Relaxed point defects in Lu5Pd2Bi (I4/mcm)

Each is one defect in a periodic cell, named by the atoms that it adds and removes. Nearby atoms may have rearranged, and its site needn't be the most stable one. Unless it was free, the lattice is the bulk crystal's, which may come from another functional.

One interstitial H atom (Bi2HLu10Pd4), relaxed in r2SCAN with the lattice free:
17
Lattice="-7.4446 0 0 -7.4446 -7.4446 -0.0001 18.6116 18.6114 7.0477" pbc="T T T"
Pd -10 -6.406 0.03
Lu -11.036 -3.718 0.013
Pd -4.626 -1.031 0.03
Lu -7.313 0.004 0.014
Lu -2.426 -1.161 1.993
Lu -4.756 1.169 1.993
Lu -1.016 2.579 1.967
Lu 1.279 4.873 1.967
Bi -3.591 3.726 3.537
Bi 0.131 7.448 3.537
H 3.854 7.448 3.537
Lu 2.689 6.284 5.081
Lu 5.019 8.613 5.081
Lu 8.723 10.023 5.107
Lu 6.429 12.318 5.107
Pd 12.334 13.858 7.044
Pd 10.263 15.928 7.044
